Relaxed point defects in Ba2IrNiO6 (P-6m2)

Each is one defect in a periodic cell, named by the atoms that it adds and removes. Nearby atoms may have rearranged, and its site needn't be the most stable one. Unless it was free, the lattice is the bulk crystal's, which may come from another functional.

One O vacancy (Ba16Ir8Ni8O47), relaxed in r2SCAN+U:
79
Lattice="5.7536 0 9.7549 5.7536 0 -9.7549 -5.7536 10.0139 0" pbc="T T T"
O 4.366 2.489 -7.408
O 1.499 7.497 -7.407
Ba 2.883 4.972 -6.905
Ba 5.773 0.014 -6.85
Ni 2.871 1.684 -6.109
Ni -0.003 6.698 -6.114
O 7.52 0.804 -4.878
O 4.264 0.901 -4.878
O 2.902 3.258 -4.878
Ba 5.696 3.398 -4.877
O 1.361 5.9 -4.878
O 4.401 5.893 -4.878
Ba 2.837 8.191 -4.878
O 0.003 8.267 -4.878
Ni 2.871 1.684 -3.647
Ni -0.003 6.698 -3.642
Ba 5.772 0.014 -2.906
Ba 2.882 4.972 -2.851
O 2.965 9.916 -2.462
O -0.008 4.925 -2.411
O 5.763 4.912 -2.414
O -2.825 9.915 -2.405
O 1.467 2.437 -2.337
O 4.364 2.488 -2.346
O 7.177 2.494 -2.324
O -1.422 7.485 -2.316
O 1.497 7.497 -2.348
O 4.326 7.463 -2.325
Ir 0.018 3.329 -1.416
Ir 5.749 3.338 -1.364
Ir -2.832 8.328 -1.378
Ir 2.918 8.335 -1.415
Ba 2.902 1.692 -0.009
Ba 8.656 1.693 0.008
O 0.012 1.882 -0.021
O 5.765 1.882 0.022
O -1.268 4.045 -0.002
O 4.485 4.044 0.003
O 1.255 4.068 -0.008
O 7.008 4.068 0.006
Ba 0.034 6.631 -0.008
Ba 5.788 6.63 0.007
O -2.853 6.889 0.015
O 2.901 6.889 -0.016
O -4.076 9.075 0.014
O -1.585 9.053 0.017
O 1.678 9.075 -0.014
O 4.169 9.054 -0.02
Ir -0.003 3.339 1.364
Ir 5.773 3.329 1.415
Ir -2.835 8.335 1.414
Ir 2.922 8.329 1.377
O 7.223 2.438 2.335
O 1.426 2.496 2.323
O -1.425 7.465 2.323
O 1.502 7.504 2.33
O 4.334 7.486 2.314
O 0.011 4.914 2.413
O 5.747 4.925 2.41
O 2.93 9.916 2.404
O 4.49 2.358 2.546
O -2.786 9.917 2.46
Ba 0.128 10.007 2.72
Ba 2.893 5.021 2.905
Ni 2.813 1.767 3.536
Ni -0.011 6.727 3.648
O 7.2 0.89 4.876
O 2.985 3.177 4.878
Ba 5.863 3.414 4.877
O 4.384 5.925 4.877
O 1.36 5.952 4.878
O -0.085 8.342 4.877
Ba 2.873 8.366 4.877
Ni -0.012 6.728 6.106
Ni 2.813 1.766 6.218
Ba 2.892 5.021 6.85
Ba 0.127 10.007 7.034
O 4.488 2.356 7.21
O 1.499 7.504 7.425
